Relaxed surfaces of NiTi3N4 (P21/m)

Miller indices refer to the conventional cell with roughly a = 5.2 Å, b = 3.0 Å, c = 10.6 Å, beta = 90.2°. A slab's termination, or an adsorbate's site, needn't be the most stable one. Unless it was free, the lattice is the bulk crystal's, which may come from another functional.

A (001) slab (32 N, 8 Ni and 24 Ti atoms, net moment 1 μB), relaxed in r2SCAN:
64
Lattice="5.2426 0 0 0 6.0328 0 0 0 35.746" pbc="T T F"
Ni 2.191 0.785 8.334
Ni 4.821 2.25 8.334
N 3.939 0.748 9.042
N 1.324 2.292 9.038
N 3.984 3.768 9.112
N 1.364 5.296 9.111
Ti 0.537 3.86 9.997
Ti 3.158 5.208 9.996
Ti 0.42 0.731 10.09
Ti 3.044 2.305 10.092
N 2.188 0.779 11.444
N 4.818 2.257 11.438
N 2.203 3.785 11.411
N 4.83 5.283 11.405
Ti 3.927 0.77 12.632
Ti 1.293 2.264 12.61
Ti 3.959 3.774 12.621
Ti 1.335 5.294 12.599
N 0.447 0.763 13.804
N 3.073 2.271 13.808
N 0.449 3.781 13.803
N 3.076 5.286 13.806
Ti 2.22 3.778 15.134
Ti 2.218 0.762 15.15
Ti 4.841 2.271 15.228
Ti 4.839 5.285 15.216
N 3.938 0.76 16.074
N 1.343 2.272 16.07
N 3.937 3.78 16.075
N 1.344 5.284 16.064
Ni 4.28 0.732 17.881
Ni 0.986 2.24 17.868
Ni 4.301 3.793 17.878
Ni 1.007 5.301 17.865
N 3.943 0.749 19.682
N 1.35 2.253 19.671
N 3.944 3.761 19.676
N 1.349 5.273 19.672
Ti 0.448 0.748 20.53
Ti 0.446 3.762 20.518
Ti 3.067 2.255 20.612
Ti 3.069 5.271 20.596
N 2.211 0.747 21.94
N 4.838 2.252 21.943
N 2.214 3.762 21.938
N 4.84 5.27 21.942
Ti 3.952 0.739 23.147
Ti 1.328 2.258 23.125
Ti 3.994 3.769 23.136
Ti 1.36 5.263 23.114
N 0.457 0.75 24.341
N 3.083 2.248 24.335
N 0.469 3.776 24.308
N 3.099 5.254 24.302
Ti 4.75 2.173 25.749
Ti 2.243 3.728 25.654
Ti 4.867 5.302 25.656
Ti 2.129 0.825 25.75
N 3.923 0.736 26.635
N 1.303 2.265 26.634
N 3.963 3.741 26.708
N 1.347 5.285 26.704
Ni 0.466 3.783 27.412
Ni 3.096 5.248 27.412

A (001) slab (16 N, 4 Ni and 12 Ti atoms, net moment 0.6 μB), relaxed in r2SCAN with the first 16 atoms held:
32
Lattice="3.0164 0 0 0 5.2426 0 0 0 33.9443" pbc="T T F"
N 2.262 0.475 12.007
N 0.754 3.108 12.004
Ti 2.262 2.252 13.343
Ti 0.754 4.874 13.421
N 0.754 1.377 14.264
N 2.262 3.967 14.274
Ni 0.754 1.042 16.067
Ni 2.262 4.334 16.076
N 0.754 1.409 17.868
N 2.262 3.998 17.879
Ti 2.262 0.501 18.722
Ti 0.754 3.123 18.799
N 2.262 2.268 20.139
N 0.754 4.901 20.136
Ti 0.754 1.392 21.311
Ti 2.262 4.028 21.35
N 0.754 1.359 7.405
N 2.262 3.977 7.408
Ti 2.262 0.48 8.141
Ti 0.754 3.101 8.144
N 2.262 2.225 9.687
N 0.754 4.859 9.682
Ti 0.754 1.34 10.778
Ti 2.262 3.974 10.813
N 2.262 0.518 22.519
N 0.754 3.153 22.517
Ti 2.262 2.285 23.867
Ti 0.754 4.903 23.877
N 0.754 1.417 24.792
N 2.262 4.005 24.788
Ni 0.754 0.972 26.562
Ni 2.262 4.453 26.571

A (101) slab (48 N, 12 Ni and 36 Ti atoms), relaxed in r2SCAN:
96
Lattice="3.0164 0 0 0 23.4653 0 0 0 28.0514" pbc="T T F"
N 0.754 4.588 7.417
N 0.754 16.321 7.417
Ti 2.262 5.645 7.811
Ti 2.262 17.377 7.811
N 0.754 7.419 7.986
N 0.754 19.152 7.986
Ti 2.262 8.712 8.334
Ti 2.262 20.445 8.334
N 0.754 10.219 8.437
N 0.754 21.952 8.437
Ni 0.754 3.132 8.543
Ni 0.754 14.864 8.543
N 0.754 1.29 8.841
Ti 2.262 11.701 8.762
N 0.754 13.023 8.841
Ti 2.262 23.433 8.762
N 2.262 5.729 9.73
N 2.262 17.461 9.73
Ti 0.754 6.855 10.17
Ti 0.754 18.588 10.17
N 2.262 8.485 10.282
N 2.262 20.218 10.282
Ni 2.262 4.076 10.498
Ni 2.262 15.808 10.498
Ti 0.754 9.959 10.559
Ti 0.754 21.692 10.559
N 2.262 11.439 10.738
N 2.262 23.172 10.738
Ti 0.754 1.311 10.852
Ti 0.754 13.043 10.852
N 2.262 2.445 11.299
N 2.262 14.178 11.299
N 0.754 6.848 12.113
N 0.754 18.581 12.113
Ni 0.754 5.028 12.373
Ni 0.754 16.76 12.373
Ti 2.262 8.079 12.486
Ti 2.262 19.811 12.486
N 0.754 9.665 12.642
N 0.754 21.397 12.642
Ti 2.262 11.152 12.835
Ti 2.262 22.885 12.835
N 0.754 0.851 13.103
N 0.754 12.584 13.103
Ti 2.262 2.497 13.241
Ti 2.262 14.23 13.241
N 0.754 3.686 13.619
N 0.754 15.419 13.619
N 2.262 8.047 14.433
N 2.262 19.779 14.433
Ti 0.754 9.235 14.81
Ti 0.754 20.968 14.81
N 2.262 10.882 14.948
N 2.262 22.614 14.948
Ti 0.754 0.58 15.216
Ti 0.754 12.313 15.216
N 2.262 2.068 15.409
N 2.262 13.801 15.409
Ti 0.754 3.654 15.565
Ti 0.754 15.387 15.565
Ni 2.262 6.705 15.679
Ni 2.262 18.438 15.679
N 2.262 4.885 15.938
N 2.262 16.617 15.938
N 0.754 9.288 16.752
N 0.754 21.02 16.752
Ti 2.262 10.422 17.2
Ti 2.262 22.155 17.2
N 0.754 0.294 17.314
N 0.754 12.026 17.314
Ti 2.262 1.774 17.493
Ti 2.262 13.506 17.493
Ni 0.754 7.657 17.554
Ni 0.754 19.389 17.554
N 0.754 3.247 17.769
N 0.754 14.98 17.769
Ti 2.262 4.877 17.881
Ti 2.262 16.61 17.881
N 0.754 6.004 18.322
N 0.754 17.736 18.322
N 2.262 10.443 19.21
N 2.262 22.175 19.21
Ti 0.754 0.032 19.289
Ti 0.754 11.765 19.289
Ni 2.262 8.601 19.508
Ni 2.262 20.334 19.508
N 2.262 1.514 19.615
N 2.262 13.246 19.615
Ti 0.754 3.02 19.718
Ti 0.754 14.753 19.718
N 2.262 4.313 20.065
N 2.262 16.046 20.065
Ti 0.754 6.088 20.24
Ti 0.754 17.82 20.24
N 2.262 7.144 20.634
N 2.262 18.877 20.634

A (103) slab (64 N, 16 Ni and 48 Ti atoms, net moment 0.1 μB), relaxed in r2SCAN:
128
Lattice="3.0164 0 0 0 37.768 0 0 0 25.9245" pbc="T T F"
N 0.868 32.151 7.41
N 1.848 5.037 7.509
N 0.873 13.101 7.537
N 2.379 18.066 7.803
N 2.374 37.135 7.758
Ti 0.414 6.127 7.889
Ti 2.376 31.015 7.868
Ti 2.381 11.975 8.01
Ni 1.007 3.345 8.149
N 0.87 24.048 8.233
N 0.869 29.54 8.244
Ti 0.866 36.068 8.229
Ti 0.871 17.008 8.293
N 0.876 10.504 8.4
Ni 0.87 22.191 8.366
Ti 2.378 25.207 8.629
N 0.889 7.802 8.735
N 2.376 34.519 8.699
N 2.38 15.472 8.793
N 0.869 26.794 8.769
Ti 2.377 28.182 8.822
Ti 2.376 9.139 8.954
Ti 0.868 33.186 8.991
N 0.862 1.742 9.118
Ti 0.872 14.146 9.113
N 0.871 20.457 9.112
Ti 2.375 0.512 9.328
Ni 2.202 4.835 9.389
Ti 2.379 19.238 9.351
N 2.376 31.721 9.676
N 2.381 12.686 9.809
N 0.871 17.722 10.126
N 0.866 36.745 10.076
Ni 0.87 23.832 10.201
Ni 0.828 6.732 10.359
Ti 0.869 30.239 10.415
Ti 0.873 11.184 10.549
N 2.377 28.97 10.528
N 2.379 22.563 10.642
Ni 0.87 26.218 10.647
N 2.381 9.899 10.683
Ti 2.38 16.275 10.748
Ti 2.374 35.283 10.669
N 2.387 3.751 10.787
Ti 0.869 2.529 10.993
Ti 0.87 21.314 10.953
N 0.868 33.926 11.143
N 0.872 14.926 11.244
N 2.378 1.083 11.551
N 2.379 19.869 11.552
Ti 2.376 32.502 11.837
N 0.87 24.832 11.931
Ti 2.38 13.502 11.972
Ti 0.871 18.5 12.038
N 0.868 31.244 12.036
Ti 0.87 37.49 11.998
N 0.858 6.063 12.107
Ni 2.377 28.107 12.112
N 0.872 12.26 12.155
Ti 2.37 4.817 12.369
Ti 2.378 23.484 12.375
Ni 2.376 9.48 12.452
N 2.379 17.118 12.644
N 2.377 36.086 12.582
N 0.87 22.076 12.991
N 0.867 3.271 13.058
Ti 0.867 34.663 13.181
Ti 0.871 15.709 13.27
Ni 0.869 30.057 13.419
N 2.378 26.925 13.5
Ti 2.379 1.88 13.601
Ti 2.379 20.692 13.586
N 2.376 33.323 13.612
N 2.372 8.149 13.681
Ni 0.87 11.225 13.656
N 2.379 14.367 13.73
Ti 0.87 25.67 13.688
Ti 0.863 6.864 13.892
N 0.868 0.516 14.054
N 0.871 19.328 14.069
N 2.378 24.256 14.406
N 2.374 5.44 14.496
Ti 2.376 36.816 14.62
Ti 2.379 17.89 14.669
Ti 0.866 4.085 14.937
Ti 0.87 22.907 14.897
Ni 2.376 31.934 14.889
N 0.868 35.573 14.923
N 0.871 16.644 14.994
N 0.869 29.2 15.005
Ni 2.378 13.023 15.052
Ti 2.378 27.93 15.122
N 0.866 10.354 15.248
Ti 2.374 9.082 15.337
Ni 2.377 34.312 15.358
N 2.375 2.614 15.531
Ni 2.379 15.397 15.465
N 2.379 21.465 15.508
N 0.87 26.466 15.869
N 0.865 7.605 16.044
Ti 0.868 1.087 16.261
Ti 0.871 19.961 16.271
N 2.379 18.752 16.507
Ti 2.378 25.017 16.549
N 2.376 37.64 16.476
Ti 2.374 6.138 16.689
Ti 0.869 29.982 16.713
N 2.377 31.361 16.767
N 0.866 4.801 16.939
N 0.87 23.691 16.855
Ti 0.869 32.936 16.919
Ti 0.867 11.106 16.96
N 2.375 12.485 16.965
Ti 0.871 14.065 17.068
Ni 2.377 35.926 17.228
Ni 2.379 17.057 17.298
N 2.378 28.635 17.299
N 2.377 34.08 17.335
Ti 2.375 3.267 17.389
Ti 2.379 22.165 17.353
N 2.374 9.747 17.535
N 2.378 15.216 17.45
Ti 0.87 27.17 17.682
N 0.867 2.199 17.85
N 0.87 21.107 17.838
Ti 0.865 8.269 17.876
N 2.378 26.036 18.139
N 2.374 7.119 18.3
